Relaxed surfaces of MoB (I41/amd)

Miller indices refer to the conventional cell with roughly a = 3.1 Å, c = 17.0 Å. A slab's termination, or an adsorbate's site, needn't be the most stable one. Unless it was free, the lattice is the bulk crystal's, which may come from another functional.

A (100) slab (24 B and 24 Mo atoms), relaxed in RPBE:
48
Lattice="3.138 0 0 0 17.0922 0 0 0 22.425" pbc="T T F"
B 2.354 8.122 7.274
B 0.785 8.97 7.274
Mo 0.785 1.296 7.402
B 0.785 3.8 7.361
Mo 2.354 5.482 7.425
Mo 0.785 11.611 7.425
B 2.354 13.292 7.361
Mo 2.354 15.796 7.402
B 2.354 0.522 8.787
Mo 0.785 7.31 8.824
Mo 2.354 9.783 8.824
B 0.785 16.57 8.787
Mo 2.354 3.028 8.876
B 0.785 4.81 8.867
B 2.354 12.282 8.867
Mo 0.785 14.064 8.876
Mo 0.785 1.221 10.426
B 0.785 3.751 10.444
Mo 2.354 5.521 10.443
B 2.354 8.032 10.411
B 0.785 9.06 10.411
Mo 0.785 11.571 10.443
B 2.354 13.341 10.444
Mo 2.354 15.871 10.426
B 2.354 0.514 12.014
Mo 2.354 3.025 11.982
B 0.785 4.795 11.981
Mo 0.785 7.325 11.999
Mo 2.354 9.768 11.999
B 2.354 12.297 11.981
Mo 0.785 14.067 11.982
B 0.785 16.578 12.014
Mo 2.354 5.518 13.549
Mo 0.785 11.574 13.549
Mo 0.785 1.236 13.601
B 0.785 3.736 13.558
B 2.354 8.024 13.638
B 0.785 9.068 13.638
B 2.354 13.356 13.558
Mo 2.354 15.856 13.601
Mo 2.354 3.065 15
Mo 0.785 7.25 15.023
Mo 2.354 9.842 15.023
Mo 0.785 14.028 15
B 0.785 4.746 15.064
B 2.354 12.346 15.064
B 2.354 0.424 15.151
B 0.785 16.669 15.151

A (100) slab with H added as an adsorbate (48 B, 1 H and 48 Mo atoms), relaxed in RPBE with the first 48 atoms held:
97
Lattice="6.276 0 0 0 17.0922 0 0 0 22.425" pbc="T T F"
B 2.354 8.122 6.024
B 5.492 8.122 6.024
B 0.785 8.97 6.024
B 3.923 8.97 6.024
B 0.785 3.8 6.111
B 3.923 3.8 6.111
B 2.354 13.292 6.111
B 5.492 13.292 6.111
Mo 0.785 1.296 6.152
Mo 3.923 1.296 6.152
Mo 2.354 5.482 6.175
Mo 5.492 5.482 6.175
Mo 0.785 11.611 6.175
Mo 3.923 11.611 6.175
Mo 2.354 15.796 6.152
Mo 5.492 15.796 6.152
B 2.354 0.522 7.537
B 5.492 0.522 7.537
B 0.785 16.57 7.537
B 3.923 16.57 7.537
Mo 2.354 3.028 7.626
Mo 5.492 3.028 7.626
B 0.785 4.81 7.617
B 3.923 4.81 7.617
Mo 0.785 7.31 7.574
Mo 3.923 7.31 7.574
Mo 2.354 9.783 7.574
Mo 5.492 9.783 7.574
B 2.354 12.282 7.617
B 5.492 12.282 7.617
Mo 0.785 14.064 7.626
Mo 3.923 14.064 7.626
Mo 0.785 1.221 9.176
Mo 3.923 1.221 9.176
B 0.785 3.751 9.194
B 3.923 3.751 9.194
Mo 2.354 5.521 9.193
Mo 5.492 5.521 9.193
B 2.354 8.032 9.161
B 5.492 8.032 9.161
B 0.785 9.06 9.161
B 3.923 9.06 9.161
Mo 0.785 11.571 9.193
Mo 3.923 11.571 9.193
B 2.354 13.341 9.194
B 5.492 13.341 9.194
Mo 2.354 15.871 9.176
Mo 5.492 15.871 9.176
Mo 2.354 3.021 10.748
Mo 5.492 3.027 10.739
B 0.785 4.786 10.729
B 3.922 4.786 10.729
B 2.354 12.302 10.731
B 5.492 12.303 10.732
Mo 0.793 14.068 10.742
Mo 3.914 14.068 10.742
B 2.354 0.515 10.777
B 5.492 0.512 10.758
Mo 0.785 7.326 10.754
Mo 3.922 7.326 10.754
Mo 2.354 9.765 10.753
Mo 5.492 9.767 10.754
B 0.789 16.575 10.757
B 3.918 16.575 10.757
Mo 0.759 1.23 12.34
Mo 3.948 1.23 12.34
B 0.789 3.731 12.318
B 3.918 3.731 12.318
Mo 2.354 5.514 12.283
Mo 5.492 5.515 12.286
Mo 0.786 11.574 12.288
Mo 3.921 11.574 12.288
B 2.354 13.358 12.318
B 5.492 13.355 12.316
Mo 5.492 15.842 12.32
B 2.354 8.022 12.398
B 5.492 8.02 12.399
B 0.785 9.069 12.398
B 3.922 9.069 12.398
Mo 2.354 15.877 12.388
Mo 2.354 3.061 13.779
Mo 5.492 3.079 13.758
B 0.781 4.762 13.809
B 3.926 4.762 13.809
Mo 0.787 7.24 13.779
Mo 3.92 7.24 13.779
Mo 2.353 9.848 13.779
Mo 5.492 9.843 13.781
B 2.354 12.331 13.817
B 5.492 12.33 13.816
Mo 0.785 14.014 13.762
Mo 3.922 14.014 13.762
B 5.491 0.368 13.911
B 0.759 16.632 13.867
B 3.948 16.632 13.867
B 2.354 0.506 13.991
H 2.354 1.238 15.018

A (100) slab with H added as an adsorbate (48 B, 1 H and 48 Mo atoms), relaxed in RPBE with the first 48 atoms held:
97
Lattice="6.276 0 0 0 17.0922 0 0 0 22.425" pbc="T T F"
B 2.354 8.122 6.024
B 5.492 8.122 6.024
B 0.785 8.97 6.024
B 3.923 8.97 6.024
B 0.785 3.8 6.111
B 3.923 3.8 6.111
B 2.354 13.292 6.111
B 5.492 13.292 6.111
Mo 0.785 1.296 6.152
Mo 3.923 1.296 6.152
Mo 2.354 5.482 6.175
Mo 5.492 5.482 6.175
Mo 0.785 11.611 6.175
Mo 3.923 11.611 6.175
Mo 2.354 15.796 6.152
Mo 5.492 15.796 6.152
B 2.354 0.522 7.537
B 5.492 0.522 7.537
B 0.785 16.57 7.537
B 3.923 16.57 7.537
Mo 2.354 3.028 7.626
Mo 5.492 3.028 7.626
B 0.785 4.81 7.617
B 3.923 4.81 7.617
Mo 0.785 7.31 7.574
Mo 3.923 7.31 7.574
Mo 2.354 9.783 7.574
Mo 5.492 9.783 7.574
B 2.354 12.282 7.617
B 5.492 12.282 7.617
Mo 0.785 14.064 7.626
Mo 3.923 14.064 7.626
Mo 0.785 1.221 9.176
Mo 3.923 1.221 9.176
B 0.785 3.751 9.194
B 3.923 3.751 9.194
Mo 2.354 5.521 9.193
Mo 5.492 5.521 9.193
B 2.354 8.032 9.161
B 5.492 8.032 9.161
B 0.785 9.06 9.161
B 3.923 9.06 9.161
Mo 0.785 11.571 9.193
Mo 3.923 11.571 9.193
B 2.354 13.341 9.194
B 5.492 13.341 9.194
Mo 2.354 15.871 9.176
Mo 5.492 15.871 9.176
Mo 2.352 3.025 10.735
Mo 5.493 3.025 10.735
B 0.785 4.792 10.728
B 3.923 4.786 10.725
B 2.355 12.299 10.73
B 5.49 12.299 10.73
Mo 0.785 14.068 10.734
Mo 3.923 14.065 10.735
B 2.354 0.517 10.768
B 5.491 0.517 10.768
Mo 0.785 7.321 10.754
Mo 3.923 7.327 10.753
Mo 2.357 9.768 10.753
Mo 5.488 9.768 10.753
B 0.785 16.578 10.768
B 3.923 16.578 10.768
B 3.923 3.736 12.307
B 0.785 3.751 12.311
Mo 2.362 5.521 12.282
Mo 5.483 5.521 12.282
Mo 0.785 11.574 12.29
Mo 3.923 11.568 12.297
B 2.354 13.352 12.306
B 5.491 13.352 12.306
Mo 0.785 1.238 12.358
Mo 3.923 1.239 12.358
B 2.355 8.016 12.398
B 5.49 8.016 12.398
B 0.785 9.061 12.356
B 3.923 9.077 12.409
Mo 2.354 15.855 12.354
Mo 5.491 15.855 12.354
Mo 3.923 14.025 13.749
Mo 2.348 3.081 13.752
Mo 5.497 3.081 13.752
B 0.785 4.789 13.809
B 3.923 4.751 13.813
Mo 3.923 7.236 13.778
Mo 0.785 7.255 13.799
Mo 2.323 9.826 13.789
Mo 5.522 9.826 13.789
B 2.355 12.339 13.812
B 5.49 12.339 13.812
Mo 0.785 14.021 13.751
B 2.354 0.42 13.898
B 5.491 0.42 13.898
B 0.785 16.667 13.901
B 3.923 16.67 13.903
H 0.785 8.956 14.872

A (100) slab with H added as an adsorbate (48 B, 1 H and 48 Mo atoms), relaxed in RPBE with the first 48 atoms held:
97
Lattice="6.276 0 0 0 17.0922 0 0 0 22.425" pbc="T T F"
B 2.354 8.122 6.024
B 5.492 8.122 6.024
B 0.785 8.97 6.024
B 3.923 8.97 6.024
B 0.785 3.8 6.111
B 3.923 3.8 6.111
B 2.354 13.292 6.111
B 5.492 13.292 6.111
Mo 0.785 1.296 6.152
Mo 3.923 1.296 6.152
Mo 2.354 5.482 6.175
Mo 5.492 5.482 6.175
Mo 0.785 11.611 6.175
Mo 3.923 11.611 6.175
Mo 2.354 15.796 6.152
Mo 5.492 15.796 6.152
B 2.354 0.522 7.537
B 5.492 0.522 7.537
B 0.785 16.57 7.537
B 3.923 16.57 7.537
Mo 2.354 3.028 7.626
Mo 5.492 3.028 7.626
B 0.785 4.81 7.617
B 3.923 4.81 7.617
Mo 0.785 7.31 7.574
Mo 3.923 7.31 7.574
Mo 2.354 9.783 7.574
Mo 5.492 9.783 7.574
B 2.354 12.282 7.617
B 5.492 12.282 7.617
Mo 0.785 14.064 7.626
Mo 3.923 14.064 7.626
Mo 0.785 1.221 9.176
Mo 3.923 1.221 9.176
B 0.785 3.751 9.194
B 3.923 3.751 9.194
Mo 2.354 5.521 9.193
Mo 5.492 5.521 9.193
B 2.354 8.032 9.161
B 5.492 8.032 9.161
B 0.785 9.06 9.161
B 3.923 9.06 9.161
Mo 0.785 11.571 9.193
Mo 3.923 11.571 9.193
B 2.354 13.341 9.194
B 5.492 13.341 9.194
Mo 2.354 15.871 9.176
Mo 5.492 15.871 9.176
Mo 2.347 3.029 10.741
Mo 5.498 3.029 10.741
B 0.785 4.797 10.745
B 3.923 4.787 10.734
B 2.353 12.303 10.727
B 5.492 12.303 10.727
Mo 0.785 14.07 10.734
Mo 3.923 14.068 10.735
B 2.354 0.511 10.76
B 5.491 0.511 10.76
Mo 0.785 7.325 10.756
Mo 3.923 7.327 10.754
Mo 2.353 9.769 10.752
Mo 5.492 9.769 10.752
B 0.785 16.57 10.758
B 3.923 16.57 10.759
Mo 0.785 1.224 12.334
Mo 3.923 1.235 12.345
B 3.923 3.728 12.317
B 0.785 3.753 12.344
Mo 2.361 5.519 12.314
Mo 5.484 5.519 12.314
Mo 0.785 11.579 12.282
Mo 3.923 11.576 12.28
B 2.354 13.354 12.308
B 5.491 13.354 12.308
B 2.357 8.031 12.394
B 5.488 8.031 12.394
B 0.785 9.086 12.393
B 3.923 9.077 12.397
Mo 2.353 15.85 12.351
Mo 5.492 15.85 12.351
Mo 2.367 3.013 13.742
Mo 5.478 3.013 13.742
B 3.923 4.719 13.841
B 0.785 4.814 13.84
Mo 3.923 7.248 13.777
Mo 0.785 7.284 13.768
Mo 2.358 9.857 13.78
Mo 5.487 9.857 13.78
B 2.354 12.335 13.811
B 5.491 12.335 13.811
Mo 0.785 14.017 13.754
Mo 3.923 14.016 13.754
B 2.353 0.424 13.896
B 5.492 0.424 13.896
B 0.785 16.66 13.885
B 3.923 16.667 13.892
H 0.785 4.114 14.922
